Relaxed point defects in YVO4 (I41/a)

Each is one defect in a periodic cell, named by the atoms that it adds and removes. Nearby atoms may have rearranged, and its site needn't be the most stable one. Unless it was free, the lattice is the bulk crystal's, which may come from another functional.

One interstitial H atom (HO40V10Y10, charge -1), relaxed in HSE06:
61
Lattice="7.5419 2.514 -5.6017 -2.514 7.5419 -5.6017 7.5419 2.514 5.6017" pbc="T T T"
O 4.284 7.506 -7.915
O 5.737 10.062 -7.879
Y 7.571 6.315 -7.005
V 4.997 8.782 -7.003
O 8.49 9.533 -6.216
O 1.262 8.049 -6.116
O 6.226 8.033 -6.075
O 3.73 9.489 -6.093
H 10.057 8.798 -5.274
O 1.296 5.575 -5.078
O 6.334 5.558 -5.106
O -1.308 7.013 -5.103
O 3.73 6.998 -5.076
O 8.784 6.981 -5.08
O 11.325 10.618 -5.082
Y 7.545 8.826 -4.25
Y 7.54 3.772 -4.206
V -0.014 6.294 -4.221
V 5.04 6.277 -4.222
V 10.058 6.254 -4.186
V 10.053 11.344 -4.185
Y 2.507 3.811 -4.15
Y 2.517 8.763 -4.149
O 4.337 4.983 -3.36
O 0.689 7.588 -3.359
O 5.774 2.55 -3.296
O -0.709 5.027 -3.293
O 9.308 4.991 -3.298
O 5.734 7.543 -3.292
O 10.786 7.549 -3.317
O 9.322 10.049 -3.319
O 3.268 2.5 -2.307
O 6.832 5.022 -2.28
O 11.814 5.042 -2.308
O 8.283 7.577 -2.313
O 13.306 7.558 -2.319
O 6.803 10.039 -2.32
O 1.85 4.94 -2.165
O 3.175 7.631 -2.164
V 2.514 1.243 -1.413
Y 5.042 3.77 -1.395
Y 10.041 3.771 -1.395
V 7.569 6.302 -1.401
V 12.566 6.3 -1.412
Y 4.998 8.768 -1.402
Y 10.055 8.798 -1.41
V 2.514 6.285 -1.217
O 4.08 5.551 -0.617
O 1.251 1.976 -0.508
O 8.837 5.595 -0.492
O 13.83 5.565 -0.509
O 6.341 7.05 -0.471
O 11.304 7.036 -0.512
O 3.783 3.021 0.517
O 8.777 3.062 0.528
O 6.306 4.482 0.53
O 11.3 4.523 0.52
Y 5.021 6.26 1.351
V 7.541 3.771 1.46
O 6.797 2.478 2.327
O 8.285 5.065 2.329

One interstitial Mg atom (MgO40V10Y10), loosely relaxed in r2SCAN:
61
Lattice="7.5419 2.514 -5.6017 -2.514 7.5419 -5.6017 7.5419 2.514 5.6017" pbc="T T T"
O 4.254 7.581 -7.905
O 5.806 10.048 -7.888
V 5.019 8.817 -6.971
Y 7.6 6.316 -6.92
O 8.817 9.419 -6.263
O 1.28 8.041 -6.102
O 3.754 9.605 -6.093
O 6.256 8.021 -6.033
O 1.283 5.51 -5.15
O 6.299 5.528 -5.052
O 3.749 7.066 -5.148
O -1.275 7.043 -5.048
O 8.847 7.11 -4.96
O 11.269 10.483 -4.963
Mg 10.057 8.798 -4.864
Y 2.484 3.713 -4.248
Y 7.539 3.772 -4.175
V 0.036 6.271 -4.22
V 4.993 6.299 -4.22
Y 2.536 8.86 -4.247
V 10.105 6.189 -4.08
Y 7.306 8.77 -4.108
V 10.011 11.407 -4.091
O 10.887 7.693 -3.414
O 9.225 9.91 -3.417
O 5.776 2.656 -3.259
O 9.3 4.885 -3.26
O 4.143 5.112 -3.286
O 0.881 7.463 -3.283
O -0.687 5.049 -3.22
O 5.714 7.52 -3.22
O 3.31 2.402 -2.404
O 1.756 4.8 -2.391
O 11.767 5.143 -2.406
O 3.272 7.772 -2.392
O 6.76 5.035 -2.288
O 8.318 7.498 -2.306
O 13.353 7.62 -2.221
O 6.757 9.974 -2.221
V 2.512 6.288 -1.829
V 2.504 1.234 -1.397
Y 10.116 3.704 -1.405
Y 4.966 3.837 -1.404
V 7.545 6.267 -1.372
V 12.574 6.308 -1.394
Y 10.057 8.799 -1.421
Y 4.971 8.767 -1.32
O 3.749 5.662 -0.666
O 1.263 2.029 -0.479
O 8.811 5.48 -0.495
O 13.812 5.507 -0.475
O 11.287 7.044 -0.495
O 6.315 7.066 -0.43
O 3.772 3.044 0.455
O 8.849 3.021 0.484
O 6.233 4.524 0.485
O 11.31 4.502 0.455
V 7.54 3.771 1.354
Y 5.26 6.318 1.495
O 6.833 2.53 2.3
O 8.246 5.013 2.3

One interstitial Mg atom (MgO40V10Y10, charge +1, atomic moments summing to 0.9 μB), loosely relaxed in r2SCAN:
61
Lattice="7.5419 2.514 -5.6017 -2.514 7.5419 -5.6017 7.5419 2.514 5.6017" pbc="T T T"
O 4.244 7.58 -7.928
O 5.787 10.058 -7.899
V 5.005 8.815 -6.99
Y 7.58 6.309 -6.948
O 8.783 9.418 -6.208
O 1.276 8.049 -6.085
O 6.244 8.026 -6.057
O 3.745 9.595 -6.1
O 1.274 5.518 -5.142
O 6.295 5.533 -5.061
O -1.269 7.038 -5.059
O 3.754 7.056 -5.141
O 8.863 7.072 -4.974
O 11.25 10.524 -4.978
Mg 10.056 8.798 -4.867
Y 2.471 3.722 -4.229
Y 7.539 3.772 -4.18
V 0.032 6.279 -4.214
V 4.995 6.292 -4.214
Y 2.553 8.849 -4.229
V 10.098 6.207 -4.084
Y 7.301 8.78 -4.147
V 10.015 11.389 -4.089
O 10.863 7.677 -3.394
O 9.248 9.921 -3.396
O 5.752 2.632 -3.266
O 9.326 4.912 -3.264
O 4.157 5.106 -3.268
O 0.863 7.472 -3.271
O -0.697 5.053 -3.235
O 5.722 7.52 -3.236
O 3.302 2.4 -2.39
O 1.753 4.786 -2.373
O 11.778 5.143 -2.392
O 3.272 7.784 -2.373
O 6.779 5.026 -2.3
O 8.325 7.503 -2.326
O 13.328 7.611 -2.241
O 6.782 9.987 -2.242
V 2.515 6.284 -1.827
V 2.506 1.23 -1.386
Y 10.118 3.673 -1.392
Y 4.966 3.866 -1.394
V 7.561 6.269 -1.389
V 12.574 6.313 -1.387
Y 10.056 8.799 -1.394
Y 4.99 8.774 -1.347
O 3.785 5.662 -0.607
O 1.259 2.022 -0.482
O 8.822 5.489 -0.502
O 13.82 5.518 -0.485
O 11.292 7.035 -0.48
O 6.325 7.059 -0.454
O 3.741 3.045 0.477
O 8.855 3.035 0.484
O 6.226 4.509 0.485
O 11.34 4.497 0.477
V 7.54 3.772 1.354
Y 5.267 6.307 1.456
O 6.85 2.521 2.296
O 8.229 5.024 2.296

One interstitial Mg atom (MgO112V28Y28, charge +2), relaxed in r2SCAN:
169
Lattice="0 -5.0279 -11.2035 -2.514 12.5698 -5.6017 12.5698 -2.514 5.6017" pbc="T T T"
V -0.014 6.291 -15.393
O -0.743 5.01 -14.496
O 1.776 5.016 -13.504
O -1.773 7.572 -13.509
Y -0.021 3.766 -12.613
V 2.504 6.29 -12.599
O 3.756 0.503 -11.689
O 1.224 1.999 -11.714
O -1.251 5.556 -11.7
O 3.797 5.572 -11.718
O 1.239 7.048 -11.689
O 3.732 3.113 -10.792
O 1.186 -0.498 -10.739
O -1.247 3.043 -10.723
O 8.807 3.03 -10.715
O 1.199 4.529 -10.718
O 6.249 4.459 -10.686
O -1.217 8.083 -10.701
O 3.882 -2.07 -10.598
O 6.17 -0.444 -10.6
V 2.436 -1.277 -9.878
Y 4.981 1.549 -9.887
Y -0.013 -3.785 -9.803
Y -0.027 1.285 -9.816
V 2.472 3.81 -9.813
V 7.55 3.761 -9.786
Y -0.012 6.3 -9.808
Y 5.037 6.284 -9.8
Mg 5.025 -1.258 -9.205
O 6.699 -2.456 -9
O 3.348 -0.058 -9
O 3.227 -4.974 -8.892
O 1.784 -2.501 -8.892
O 8.267 -0.012 -8.891
O 1.8 2.48 -8.932
O 6.82 2.456 -8.89
O 8.282 5.042 -8.893
O 3.239 5.062 -8.911
O 1.766 7.551 -8.902
O -1.805 10.07 -8.882
O 9.26 -2.526 -7.952
O 5.761 -5.008 -7.93
O 0.791 0.01 -7.949
O 10.768 0.016 -7.926
O -0.707 2.491 -7.912
O 4.285 2.506 -7.914
O 9.309 2.486 -7.911
O 0.745 5.045 -7.931
O 5.771 5.026 -7.904
O -0.737 7.519 -7.911
O 4.301 7.501 -7.92
O 0.716 10.082 -7.91
O 5.695 -0.082 -7.752
O 4.356 -2.42 -7.741
Y 2.518 -3.764 -6.971
Y 7.554 -3.794 -6.999
V 0.021 -1.25 -7.026
V 10.035 -1.268 -7.028
Y 2.497 1.28 -6.995
Y 7.532 1.254 -6.97
V 0.011 3.779 -7.008
V 5.029 3.775 -6.98
V 10.051 3.773 -7.014
Y 2.509 6.3 -7.008
Y 7.55 6.285 -6.999
V -0.016 8.801 -7.004
V 5.039 8.778 -7.011
V 5.032 -1.249 -6.627
O 11.339 -7.019 -6.098
O 8.774 -5.576 -6.112
O 1.282 -1.988 -6.099
O 11.309 -1.996 -6.122
O 8.776 -0.528 -6.099
O 1.294 3.046 -6.105
O 6.295 3.008 -6.079
O 3.746 4.519 -6.1
O 8.782 4.5 -6.093
O 6.31 8.048 -6.096
O 1.268 8.089 -6.097
O -1.293 9.534 -6.093
O 3.757 9.494 -6.105
O 6.398 -2.063 -5.957
O 3.662 -0.449 -5.949
O 6.311 -4.534 -5.107
O 11.348 -4.517 -5.12
O 8.811 -3.067 -5.114
O 3.823 -2.953 -5.128
O 6.219 0.426 -5.136
O 1.256 0.539 -5.11
O 3.743 2.021 -5.092
O 8.745 1.972 -5.101
O 6.301 5.534 -5.114
O 1.262 5.562 -5.119
O -1.288 7.027 -5.119
O 3.742 7.008 -5.11
O 8.783 7.01 -5.115
O 1.295 10.62 -5.078
O -1.279 12.046 -5.112
V 5.054 -3.769 -4.201
V 10.08 -3.786 -4.196
Y 7.605 -1.274 -4.159
Y 2.455 -1.247 -4.16
V 4.998 1.243 -4.192
V -0.007 1.26 -4.187
V 10.053 1.265 -4.208
Y 2.505 3.789 -4.2
Y 7.538 3.766 -4.202
V -0.014 6.291 -4.208
V 5.025 6.279 -4.211
V 10.052 6.279 -4.2
Y 2.508 8.785 -4.209
Y 7.562 8.773 -4.213
O 9.339 -5.066 -3.295
O 5.798 -2.517 -3.27
O 10.814 -2.495 -3.299
O 4.251 -0.006 -3.26
O 9.351 -0.014 -3.284
O 0.734 2.538 -3.279
O 5.771 2.502 -3.297
O 10.79 2.542 -3.308
O -0.756 5.012 -3.302
O 4.295 5.002 -3.294
O 9.315 5.006 -3.29
O 0.719 7.57 -3.302
O 5.77 7.557 -3.312
O 4.295 10.035 -3.324
O 11.853 -5.047 -2.321
O 8.305 -2.501 -2.291
O 1.734 0.009 -2.292
O 6.805 -0.018 -2.33
O 8.284 2.531 -2.309
O 3.254 2.551 -2.286
O 1.762 5.016 -2.317
O 6.798 4.986 -2.29
O 8.28 7.535 -2.302
O 3.25 7.559 -2.328
O 6.811 10.036 -2.325
Y 5.019 8.833 -1.46
Y 5.039 -1.308 -1.449
Y 10.085 -1.26 -1.404
V 7.549 1.248 -1.415
V 2.52 1.26 -1.401
Y -0.022 3.773 -1.426
Y 5.025 3.769 -1.424
Y 10.072 3.77 -1.423
V 2.502 6.293 -1.417
V 7.522 6.279 -1.4
Y 10.04 8.796 -1.395
O 11.319 -3.04 -0.513
O 3.806 0.489 -0.534
O 8.824 0.512 -0.507
O 6.289 2.007 -0.488
O 11.299 1.995 -0.509
O 6.228 7.044 -0.54
O 1.315 2.042 -0.427
O 8.741 5.504 -0.435
O 6.325 -0.594 0.4
O 8.871 -2.013 0.496
O 11.3 -0.522 0.489
O 8.86 3.015 0.464
Y 5.064 0.965 1.307
V 7.612 3.793 1.328
V 7.588 -1.288 1.375
Y 10.077 1.235 1.384
Y 10.064 6.295 1.399
O 11.826 -2.543 2.308
O 8.254 0.033 2.272
O 10.777 0.024 3.283
V 10.063 -1.264 4.191

One interstitial Mg atom (MgO40V10Y10, charge +2), loosely relaxed in HSE06:
61
Lattice="7.5419 2.514 -5.6017 -2.514 7.5419 -5.6017 7.5419 2.514 5.6017" pbc="T T T"
O 5.751 10.072 -7.959
O 4.259 7.551 -7.907
Y 7.54 6.302 -7.047
V 5.011 8.817 -7.025
O 8.741 9.583 -6.202
O 1.252 8.071 -6.128
O 6.254 8.06 -6.113
O 3.749 9.556 -6.13
O -1.226 6.976 -5.2
O 1.227 5.478 -5.137
O 3.678 7.019 -5.137
O 11.324 10.663 -5.097
O 6.394 5.485 -5.025
O 8.691 7.121 -5.019
Y 7.553 3.487 -4.336
V 4.954 6.26 -4.311
V 10.12 6.342 -4.295
Y 7.513 9.115 -4.331
Y 2.554 3.749 -4.169
V 0.008 6.272 -4.221
Y 2.504 8.819 -4.232
V 10.049 11.332 -4.185
Mg 7.537 6.299 -3.633
O 9.229 5.112 -3.441
O 5.834 7.489 -3.444
O 0.719 7.577 -3.368
O 5.728 2.6 -3.322
O -0.745 5.049 -3.29
O 4.323 5.075 -3.294
O 10.756 7.535 -3.286
O 9.338 10.012 -3.32
O 6.796 10.077 -2.365
O 3.273 2.541 -2.302
O 1.793 5.022 -2.314
O 11.78 5.063 -2.349
O 3.276 7.552 -2.341
O 13.291 7.582 -2.317
O 6.902 5.124 -2.153
O 8.173 7.493 -2.168
Y 10.033 3.817 -1.48
Y 5.037 8.781 -1.482
V 2.511 1.275 -1.428
Y 5.063 3.803 -1.401
V 2.498 6.313 -1.433
V 12.572 6.295 -1.439
Y 10.013 8.81 -1.404
V 7.543 6.313 -1.067
O 13.863 5.53 -0.607
O 1.266 2.024 -0.515
O 3.692 5.558 -0.448
O 8.925 5.556 -0.397
O 6.159 7.051 -0.384
O 11.394 7.061 -0.443
O 8.746 3.113 0.403
O 3.841 3.076 0.459
O 11.288 4.459 0.505
O 6.296 4.6 0.481
V 7.52 3.816 1.392
Y 4.977 6.344 1.434
O 6.801 2.508 2.24
O 8.277 5.051 2.309

One interstitial Mg atom (MgO40V10Y10, charge +1, atomic moments summing to 0.9 μB), loosely relaxed in HSE06:
61
Lattice="7.5419 2.514 -5.6017 -2.514 7.5419 -5.6017 7.5419 2.514 5.6017" pbc="T T T"
O 4.258 7.579 -7.914
O 5.776 10.056 -7.89
Y 7.582 6.306 -6.956
V 5.005 8.815 -6.989
O 8.783 9.423 -6.213
O 6.246 8.04 -6.065
O 1.271 8.058 -6.093
O 3.749 9.578 -6.105
O 1.271 5.53 -5.131
O 3.757 7.042 -5.13
O 6.291 5.543 -5.048
O -1.265 7.028 -5.047
O 8.867 7.054 -4.969
O 11.244 10.543 -4.971
Mg 10.055 8.798 -4.872
Y 2.469 3.726 -4.228
Y 7.54 3.771 -4.179
V 0.03 6.276 -4.213
V 4.997 6.294 -4.212
Y 2.555 8.845 -4.227
V 10.098 6.208 -4.09
Y 7.299 8.789 -4.146
V 10.014 11.389 -4.092
O 10.854 7.666 -3.391
O 9.257 9.933 -3.393
O 5.736 2.624 -3.275
O 9.342 4.919 -3.275
O -0.69 5.043 -3.257
O 4.17 5.112 -3.271
O 0.851 7.464 -3.274
O 5.715 7.529 -3.256
O 3.283 2.402 -2.374
O 1.756 4.785 -2.375
O 11.797 5.142 -2.376
O 3.269 7.785 -2.375
O 6.791 5.028 -2.29
O 8.311 7.505 -2.312
O 13.322 7.609 -2.238
O 6.788 9.99 -2.239
V 2.515 6.284 -1.834
V 2.505 1.227 -1.388
Y 10.116 3.669 -1.389
Y 4.968 3.87 -1.389
V 7.561 6.27 -1.388
V 12.575 6.316 -1.388
Y 4.988 8.777 -1.355
Y 10.056 8.798 -1.391
O 3.785 5.658 -0.611
O 1.259 2.011 -0.496
O 8.818 5.506 -0.506
O 13.819 5.53 -0.498
O 6.322 7.044 -0.462
O 11.297 7.026 -0.487
O 8.854 3.044 0.492
O 3.739 3.055 0.493
O 6.229 4.5 0.493
O 11.343 4.486 0.494
V 7.541 3.772 1.352
Y 5.268 6.298 1.457
O 6.861 2.523 2.279
O 8.219 5.021 2.28

One interstitial Ag atom (AgO40V10Y10, atomic moments summing to 0.9 μB), loosely relaxed in r2SCAN:
61
Lattice="7.5419 2.514 -5.6017 -2.514 7.5419 -5.6017 7.5419 2.514 5.6017" pbc="T T T"
O 4.266 7.518 -7.94
O 5.756 10.03 -7.913
Y 7.575 6.292 -6.986
V 4.989 8.785 -7.006
O 8.629 9.405 -6.273
O 1.233 8.049 -6.059
O 6.214 8.004 -6.06
O 3.715 9.554 -6.126
O 1.298 5.519 -5.139
O 6.284 5.527 -5.092
O -1.257 7.045 -5.088
O 3.729 7.053 -5.137
O 8.707 6.863 -4.983
O 11.406 10.731 -4.987
Ag 10.053 8.797 -4.653
Y 2.498 3.743 -4.214
Y 7.538 3.772 -4.214
V 0.03 6.282 -4.236
V 4.998 6.288 -4.236
Y 2.527 8.827 -4.213
Y 7.327 8.78 -4.192
V 10.047 6.158 -4.112
V 10.066 11.439 -4.114
O 5.737 2.716 -3.287
O 9.345 4.828 -3.285
O -0.707 5.041 -3.271
O 4.207 5.083 -3.302
O 0.817 7.49 -3.302
O 5.731 7.531 -3.271
O 10.854 7.38 -3.134
O 9.254 10.217 -3.137
O 1.767 4.814 -2.355
O 3.26 7.756 -2.355
O 3.261 2.521 -2.311
O 11.821 5.02 -2.313
O 6.813 5.054 -2.313
O 8.303 7.565 -2.34
O 13.349 7.596 -2.31
O 6.76 10.001 -2.31
V 2.514 6.286 -1.713
V 2.519 1.231 -1.433
Y 10.093 3.688 -1.396
Y 4.992 3.852 -1.398
V 7.577 6.301 -1.404
V 12.559 6.313 -1.432
Y 4.994 8.791 -1.382
Y 10.056 8.799 -1.359
O 3.939 5.677 -0.672
O 1.245 1.967 -0.531
O 8.852 5.532 -0.528
O 13.833 5.574 -0.533
O 11.332 7.036 -0.455
O 6.354 7.081 -0.456
O 8.815 3.028 0.466
O 3.763 3.054 0.49
O 6.267 4.518 0.468
O 11.319 4.489 0.491
V 7.542 3.772 1.37
Y 5.238 6.31 1.409
O 6.814 2.516 2.281
O 8.267 5.029 2.282

One interstitial Ag atom (AgO112V28Y28, charge +1), relaxed in r2SCAN:
169
Lattice="0 -5.0279 -11.2035 -2.514 12.5698 -5.6017 12.5698 -2.514 5.6017" pbc="T T T"
O -0.73 5.003 -14.498
O 1.788 4.998 -13.501
O -1.779 7.574 -13.518
Y -0.003 3.765 -12.609
V 2.513 6.281 -12.602
O 3.809 0.532 -11.676
O 1.25 1.991 -11.696
O -1.236 5.56 -11.706
O 3.798 5.567 -11.705
O 1.244 7.037 -11.701
O 3.598 -2.056 -10.856
O 3.741 3.108 -10.755
O 1.109 -0.521 -10.721
O -1.237 3.047 -10.72
O 8.821 3.028 -10.709
O 1.208 4.533 -10.714
O 6.249 4.487 -10.687
O -1.222 8.075 -10.709
V 2.399 -1.234 -9.858
Y -0.012 -3.771 -9.811
Y -0.025 1.286 -9.802
Y 4.996 1.549 -9.845
V 2.474 3.819 -9.794
V 7.557 3.779 -9.803
Y 0 6.307 -9.809
Y 5.029 6.301 -9.802
Ag 5.058 -1.208 -9.439
O 6.914 -2.59 -8.978
O 3.146 0.079 -8.962
O 3.234 -5.009 -8.889
O 1.775 -2.506 -8.892
O 8.285 0 -8.894
O 1.767 2.523 -8.9
O 6.824 2.499 -8.882
O 3.239 5.082 -8.904
O 8.282 5.055 -8.9
O 1.78 7.531 -8.893
O -1.793 10.072 -8.881
O 5.785 -5.039 -7.941
O 9.332 -2.544 -7.913
O 0.726 0.033 -7.899
O 10.792 0.021 -7.923
O -0.728 2.499 -7.912
O 9.328 2.493 -7.918
O 4.267 2.551 -7.928
O 0.748 5.057 -7.923
O 5.763 5.057 -7.902
O -0.722 7.536 -7.912
O 4.295 7.524 -7.918
O 0.739 10.079 -7.905
O 4.353 -2.588 -7.745
O 5.704 0.093 -7.71
Y 2.504 -3.774 -6.98
Y 7.558 -3.786 -7.006
V 0.001 -1.255 -7
V 10.054 -1.254 -7.011
Y 2.504 1.272 -6.995
Y 7.561 1.272 -6.975
V 0.021 3.775 -7.015
V 5.034 3.793 -6.982
V 10.059 3.776 -7.013
Y 2.52 6.3 -7.001
Y 7.548 6.293 -7.004
V 0.008 8.805 -6.993
V 5.039 8.794 -7.008
V 5.026 -1.257 -6.809
O 11.318 -7.04 -6.084
O 8.77 -5.566 -6.108
O 1.275 -1.993 -6.089
O 11.325 -1.979 -6.101
O 8.783 -0.518 -6.094
O 1.299 3.04 -6.105
O 6.307 3.031 -6.093
O 3.754 4.522 -6.085
O 8.781 4.505 -6.105
O 1.292 8.079 -6.092
O 6.311 8.057 -6.099
O 3.762 9.516 -6.097
O -1.256 9.556 -6.083
O 6.363 -1.996 -6.023
O 3.69 -0.521 -6.019
O 6.302 -4.505 -5.121
O 11.312 -4.52 -5.125
O 3.77 -3.013 -5.09
O 8.783 -3.049 -5.113
O 1.278 0.527 -5.104
O 6.295 0.507 -5.082
O 3.769 1.994 -5.12
O 8.774 1.996 -5.099
O 6.304 5.545 -5.119
O 1.294 5.556 -5.106
O -1.236 7.041 -5.126
O 3.757 7.017 -5.111
O 8.781 7.011 -5.11
O 1.298 10.591 -5.087
O -1.283 12.049 -5.106
V 5.041 -3.769 -4.193
V 10.058 -3.773 -4.201
Y 2.486 -1.258 -4.171
Y 7.581 -1.256 -4.174
V 0.003 1.251 -4.195
V 5.023 1.254 -4.184
V 10.063 1.267 -4.203
Y 2.512 3.768 -4.204
Y 7.551 3.779 -4.206
V 0.015 6.29 -4.204
V 5.034 6.285 -4.207
V 10.059 6.283 -4.204
Y 2.523 8.787 -4.201
Y 7.557 8.778 -4.203
V -0.009 11.306 -4.206
O 9.322 -5.049 -3.292
O 5.79 -2.499 -3.286
O 10.794 -2.486 -3.304
O 4.286 -0.027 -3.288
O 9.339 -0.004 -3.284
O 0.728 2.542 -3.303
O 5.777 2.543 -3.294
O 10.802 2.543 -3.303
O -0.729 5.01 -3.304
O 4.291 5.003 -3.298
O 9.337 4.997 -3.31
O 0.748 7.56 -3.286
O 5.762 7.571 -3.314
O 4.304 10.024 -3.309
O 11.839 -5.04 -2.319
O 8.295 -2.486 -2.296
O 1.77 -0.012 -2.295
O 6.811 -0.015 -2.315
O 3.255 2.496 -2.34
O 8.277 2.551 -2.283
O 1.794 4.992 -2.284
O 6.813 5.047 -2.345
O 8.267 7.546 -2.295
O 3.263 7.554 -2.315
O 6.813 10.028 -2.315
Y 5.034 3.771 -1.471
Y 5.043 -1.287 -1.432
Y 10.074 -1.258 -1.402
V 2.513 1.258 -1.389
V 7.542 1.257 -1.4
Y -0.028 3.773 -1.423
Y 10.101 3.775 -1.424
V 2.527 6.285 -1.399
V 7.545 6.274 -1.377
Y 5.029 8.824 -1.438
Y 10.05 8.795 -1.396
O 11.292 -3.045 -0.491
O 3.794 0.471 -0.509
O 8.817 0.521 -0.489
O 1.207 1.988 -0.511
O 6.249 1.977 -0.488
O 11.327 1.989 -0.498
O 8.876 5.559 -0.519
O 6.251 7.062 -0.504
O 6.521 4.543 0.302
O 6.306 -0.572 0.449
O 8.856 -2.012 0.494
O 11.303 -0.535 0.483
O 8.986 3.031 0.484
Y 5.044 1.02 1.349
V 7.691 3.742 1.341
V 7.582 -1.286 1.392
Y 10.098 1.221 1.394
Y 10.078 6.288 1.393
O 11.838 -2.544 2.312
O 8.296 -0.004 2.299
O 10.795 0.004 3.289
V 10.057 -1.268 4.2

One interstitial Ag atom (AgO112V28Y28, charge +3), relaxed in r2SCAN:
169
Lattice="0 -5.0279 -11.2035 -2.514 12.5698 -5.6017 12.5698 -2.514 5.6017" pbc="T T T"
V 0.033 6.336 -15.392
O -0.658 5.08 -14.398
O 1.832 4.991 -13.477
O -1.799 7.571 -13.489
Y -0.008 -1.262 -12.601
Y 4.99 3.817 -12.623
V 2.518 6.28 -12.558
Y 0.055 3.791 -12.535
O 3.792 0.49 -11.703
O 1.264 1.985 -11.69
O -1.265 5.538 -11.683
O 3.811 5.543 -11.655
O 1.215 7.015 -11.682
O 3.768 -2.012 -10.699
O 1.219 -0.543 -10.694
O -1.215 3.034 -10.68
O 3.833 3.038 -10.703
O 1.256 4.518 -10.678
O 6.33 4.507 -10.696
O -1.292 8.052 -10.68
O 8.818 3.228 -10.607
Ag 7.58 1.287 -10.371
Y 0.019 -3.727 -9.802
V 2.475 -1.311 -9.798
Y -0.005 1.248 -9.789
V 2.537 3.773 -9.79
Y -0.008 6.295 -9.788
Y 5.017 6.305 -9.772
V 7.489 -1.382 -9.729
Y 4.729 1.173 -9.731
Y 10.376 1.321 -9.689
V 7.541 3.935 -9.67
O 8.394 0.084 -8.965
O 6.694 2.375 -8.97
O 3.259 -4.974 -8.874
O 6.801 -2.678 -8.884
O 1.768 -2.572 -8.876
O 1.828 2.465 -8.914
O 3.274 5.021 -8.855
O 8.281 5.235 -8.876
O 1.773 7.517 -8.874
O -1.764 10.104 -8.902
O 3.181 -0.055 -8.819
O 9.254 -2.423 -7.984
O 5.832 -0.073 -7.969
O 9.242 2.574 -7.953
O 5.88 4.873 -8.021
O 5.771 -5.052 -7.894
O 4.302 -2.558 -7.892
O 0.704 0.03 -7.894
O 4.276 2.432 -7.865
O -0.727 2.524 -7.915
O 0.727 5.053 -7.903
O -0.774 7.534 -7.911
O 4.309 7.462 -7.871
O 0.727 10.072 -7.893
O 10.814 0.082 -7.838
Y 2.501 -3.771 -6.967
Y 7.555 -3.822 -6.964
V 5.039 -1.288 -6.991
V -0.01 -1.241 -6.971
V 10.064 -1.242 -6.999
V 5.026 3.733 -7.009
V -0.011 3.789 -6.987
V 10.041 3.789 -6.979
Y 2.501 6.29 -6.992
Y 7.534 6.351 -6.962
V -0.018 8.8 -7.003
V 5.023 8.789 -6.998
Y 2.462 1.236 -6.949
Y 7.543 1.218 -6.948
O 11.354 -6.975 -6.121
O 8.785 -5.582 -6.063
O 1.284 -1.983 -6.085
O 6.318 -2.029 -6.096
O 11.319 -2.001 -6.105
O 3.785 -0.513 -6.088
O 8.779 -0.525 -6.097
O 1.269 3.042 -6.089
O 6.307 2.978 -6.121
O 3.783 4.523 -6.121
O 8.761 4.534 -6.081
O 1.241 8.062 -6.082
O 3.729 9.508 -6.11
O -1.299 9.551 -6.079
O 6.282 8.083 -6.04
O 6.264 5.505 -5.168
O 6.296 -4.527 -5.094
O 11.325 -4.496 -5.087
O 3.739 -3.042 -5.094
O 8.786 -3.044 -5.123
O 1.273 0.519 -5.092
O 6.308 0.487 -5.122
O 3.737 1.993 -5.108
O 8.792 1.978 -5.14
O 1.275 5.553 -5.102
O -1.33 7.016 -5.099
O 3.786 7.028 -5.063
O 8.778 7.074 -5.122
O 1.284 10.592 -5.086
O -1.271 12.054 -5.086
Y 7.536 3.709 -4.257
V 5.016 -3.781 -4.193
V 10.05 -3.764 -4.182
Y 2.524 -1.254 -4.203
Y 7.54 -1.281 -4.198
V 5.014 1.224 -4.225
V -0.007 1.287 -4.212
V 10.065 1.264 -4.201
Y 2.494 3.755 -4.21
V 5.033 6.23 -4.196
V -0.013 6.282 -4.211
V 10.033 6.333 -4.191
Y 2.508 8.8 -4.196
Y 7.539 8.891 -4.237
O 9.296 -5.022 -3.258
O 5.76 -2.518 -3.284
O 10.771 -2.461 -3.301
O 4.291 -0.033 -3.291
O 9.314 0.004 -3.297
O 5.753 2.483 -3.31
O 0.717 2.554 -3.29
O 10.763 2.573 -3.299
O -0.751 5.033 -3.283
O 4.259 4.966 -3.322
O 0.687 7.585 -3.308
O 4.326 9.969 -3.319
O 9.195 5.13 -3.222
O 5.914 7.398 -3.188
O 6.703 4.92 -2.469
O 8.344 7.67 -2.432
O 11.829 -5.007 -2.297
O 8.27 -2.507 -2.301
O 1.779 -0.02 -2.305
O 6.817 -0.05 -2.312
O 3.23 2.522 -2.313
O 8.255 2.56 -2.317
O 1.767 5.012 -2.312
O 3.27 7.544 -2.324
O 6.798 10.033 -2.296
V 7.451 6.329 -1.847
Y 5.036 -1.262 -1.402
Y 10.046 -1.23 -1.411
V 2.509 1.25 -1.391
V 7.529 1.253 -1.426
Y 4.981 3.689 -1.426
Y 10.047 3.754 -1.428
V 2.517 6.274 -1.415
Y 10.089 8.862 -1.413
O 8.665 5.612 -0.694
O 6.309 6.984 -0.653
O 11.274 -2.995 -0.485
O 3.78 0.509 -0.484
O 8.81 0.565 -0.498
O 1.24 1.996 -0.484
O 6.24 1.951 -0.51
O 11.272 2.019 -0.487
O 8.808 -1.943 0.471
O 6.258 -0.546 0.513
O 11.281 -0.493 0.485
O 8.734 3.052 0.491
O 6.207 4.353 0.554
V 7.54 -1.259 1.416
Y 5.006 1.215 1.4
Y 10.054 1.249 1.402
O 11.825 -2.474 2.321
O 8.283 0.009 2.327
O 10.756 0.079 3.309
V 10.057 -1.241 4.191
